Relaxed surfaces of BaLiN (P42/mmc)

Miller indices refer to the conventional cell with roughly a = 4.0 Å, c = 7.8 Å. A slab's termination, or an adsorbate's site, needn't be the most stable one. Unless it was free, the lattice is the bulk crystal's, which may come from another functional.

A (101) slab (16 Ba, 16 Li and 16 N atoms), relaxed in r2SCAN:
48
Lattice="4.0117 0 0 0 17.325 0 0 0 30.0224" pbc="T T F"
Li 2.006 16.603 8.081
Ba 0 13.932 8.622
Ba 0 5.243 8.93
Li 2.006 2.639 9.572
Li 2.006 11.46 9.579
N 2.006 15.544 9.618
N 0 11.7 9.788
N 0 2.713 9.857
N 2.006 6.595 10.05
Ba 0 8.491 10.367
Ba 0 0.034 10.586
Li 2.006 14.511 11.331
Li 2.006 5.89 11.795
Ba 0 11.924 12.332
Ba 0 3.348 12.436
N 0 9.126 13.005
Li 2.006 9.095 12.989
N 0 0.683 13.224
N 2.006 13.734 13.153
Li 2.006 0.693 13.273
N 2.006 4.961 13.54
Ba 0 15.343 14.043
Ba 0 6.647 14.3
Li 2.006 12.754 14.85
Li 2.006 3.944 15.172
Ba 0 10.052 15.723
Ba 0 1.355 15.979
N 2.006 11.737 16.483
Li 2.006 16.005 16.75
N 0 16.015 16.799
N 2.006 2.964 16.869
N 0 7.572 17.017
Li 2.006 7.604 17.034
Ba 0 13.35 17.586
Ba 0 4.774 17.69
Li 2.006 10.808 18.227
Li 2.006 2.187 18.691
Ba 0 16.664 19.436
Ba 0 8.207 19.656
N 2.006 10.103 19.973
N 0 4.998 20.235
N 0 13.985 20.165
N 2.006 1.155 20.405
Li 2.006 5.238 20.444
Li 2.006 14.059 20.45
Ba 0 11.456 21.092
Ba 0 2.766 21.401
Li 2.006 0.095 21.942

A (101) slab (8 Ba, 8 Li and 8 N atoms), relaxed in r2SCAN with the first 10 atoms held:
24
Lattice="4.0117 0 0 0 8.6625 0 0 0 29.1335" pbc="T T F"
N 0 0.615 12.344
Li 2.006 0.615 12.344
N 2.006 4.947 12.344
Ba 0 6.648 13.233
Li 2.006 4.018 14.122
Ba 0 1.388 15.011
N 2.006 3.089 15.9
N 0 7.42 15.9
Li 2.006 7.42 15.9
Ba 0 4.79 16.789
Ba 0 5.429 7.937
Li 2.006 2.811 8.597
N 0 2.967 8.867
N 2.006 6.822 9.045
Ba 0 8.658 9.502
Li 2.006 5.879 10.669
Ba 0 3.292 11.421
Li 2.006 2.226 17.668
Ba 0 8.128 18.578
N 2.006 1.341 19.441
N 0 5.382 19.369
Li 2.006 5.539 19.639
Ba 0 3.001 20.401
Li 2.006 0.404 21.069

A (001) slab (8 Ba, 8 Li and 8 N atoms), relaxed in r2SCAN:
24
Lattice="4.0117 0 0 0 8.0235 0 0 0 31.1552" pbc="T T F"
Li 2.006 2.173 7.443
N 2.006 2.176 9.248
Ba 0 0.457 9.862
Ba 0 3.894 9.86
Li 2.006 2.176 11.509
Li 2.006 6.187 11.631
N 0 6.187 11.671
N 0 2.175 11.943
Ba 0 0.143 13.657
Ba 0 4.205 13.657
Li 2.006 2.172 15.522
N 2.006 0.165 15.578
N 2.006 4.177 15.577
Li 2.006 6.184 15.633
Ba 0 0.194 17.498
Ba 0 4.155 17.498
N 0 6.186 19.212
N 0 2.175 19.484
Li 2.006 2.175 19.524
Li 2.006 6.187 19.646
Ba 0 4.469 21.294
Ba 0 7.906 21.295
N 2.006 6.188 21.907
Li 2.006 6.185 23.712

A (102) slab (20 Ba, 20 Li and 20 N atoms), relaxed in r2SCAN with the first 14 atoms held:
60
Lattice="8.0235 0 0 0 11.105 0 0 0 29.6678" pbc="T T F"
N 2.006 5.308 13.447
N 6.018 5.308 13.447
Ba 0 1.082 14.834
Ba 4.012 1.082 14.834
Li 2.006 3.859 14.834
Li 6.018 3.859 14.834
Ba 0 6.635 14.834
Ba 4.012 6.635 14.834
N 0 9.411 14.834
Li 2.006 9.411 14.834
N 4.012 9.411 14.834
Li 6.018 9.411 14.834
N 2.006 2.409 16.221
N 6.018 2.409 16.221
Ba 0.007 6.762 9.179
Ba 4.005 6.762 9.179
Li 6.018 4.159 9.32
Li 6.018 9.313 9.341
Ba 4.042 1.44 9.395
Ba 7.993 1.44 9.395
Li 2.006 4.171 9.358
Li 2.006 9.492 9.509
N 0.014 4.227 9.578
N 3.998 4.227 9.578
N 2.006 0.195 9.862
N 2.006 7.791 10.49
N 6.018 8.057 10.673
Li 2.006 1.012 11.673
Li 2.006 6.545 11.947
Li 6.018 6.67 12.043
Ba 0.072 9.553 11.972
Ba 3.94 9.553 11.972
N 4.121 1.216 12.132
N 7.914 1.216 12.132
Li 6.018 1.2 12.159
Ba 0 3.939 12.171
Ba 4.011 3.939 12.171
Ba 0 3.779 17.497
Ba 4.012 3.779 17.497
N 0.109 6.501 17.536
Li 2.006 6.517 17.509
N 3.903 6.501 17.536
Li 2.006 1.048 17.625
Li 6.018 1.172 17.721
Ba 4.084 9.27 17.695
Ba 7.952 9.27 17.695
Li 6.018 6.706 17.994
N 2.006 10.765 18.995
N 6.018 11.032 19.177
N 6.018 7.522 19.806
N 4.026 3.491 20.09
N 8.01 3.491 20.09
Li 6.018 9.33 20.159
Li 6.018 3.546 20.31
Li 2.006 3.558 20.348
Ba 0.031 6.277 20.273
Ba 3.981 6.277 20.273
Li 2.006 9.509 20.327
Ba 4.019 0.956 20.489
Ba 8.017 0.956 20.489

A (100) slab (16 Ba, 16 Li and 16 N atoms), relaxed in r2SCAN:
48
Lattice="4.0117 0 0 0 15.3552 0 0 0 31.8469" pbc="T T F"
Ba 0 5.922 7.99
Ba 0 9.433 7.99
N 2.006 7.678 8.455
Li 2.006 3.961 9.735
Li 2.006 11.394 9.735
Li 2.006 0 9.846
N 0 4.171 9.905
N 0 11.184 9.905
Li 2.006 7.678 10.33
N 2.006 0 11.686
Ba 0 1.991 11.699
Ba 0 13.364 11.699
Ba 0 5.778 12.043
Ba 0 9.577 12.043
N 2.006 7.678 12.288
Li 2.006 0 13.707
N 0 3.691 13.885
Li 2.006 3.715 13.894
Li 2.006 11.64 13.894
N 0 11.664 13.885
Li 2.006 7.678 14.184
N 2.006 0 15.678
Ba 0 1.904 15.871
Ba 0 13.451 15.871
Ba 0 5.774 15.976
Ba 0 9.582 15.976
N 2.006 7.678 16.169
Li 2.006 0 17.663
N 0 3.986 17.961
Li 2.006 3.962 17.953
N 0 11.369 17.961
Li 2.006 11.393 17.953
Li 2.006 7.678 18.14
N 2.006 0 19.559
Ba 0 1.899 19.804
Ba 0 13.456 19.804
Ba 0 5.686 20.148
Ba 0 9.669 20.148
N 2.006 7.678 20.161
Li 2.006 0 21.516
N 0 3.506 21.942
N 0 11.849 21.942
Li 2.006 7.678 22.001
Li 2.006 3.716 22.112
Li 2.006 11.639 22.112
N 2.006 0 23.391
Ba 0 1.755 23.857
Ba 0 13.6 23.857
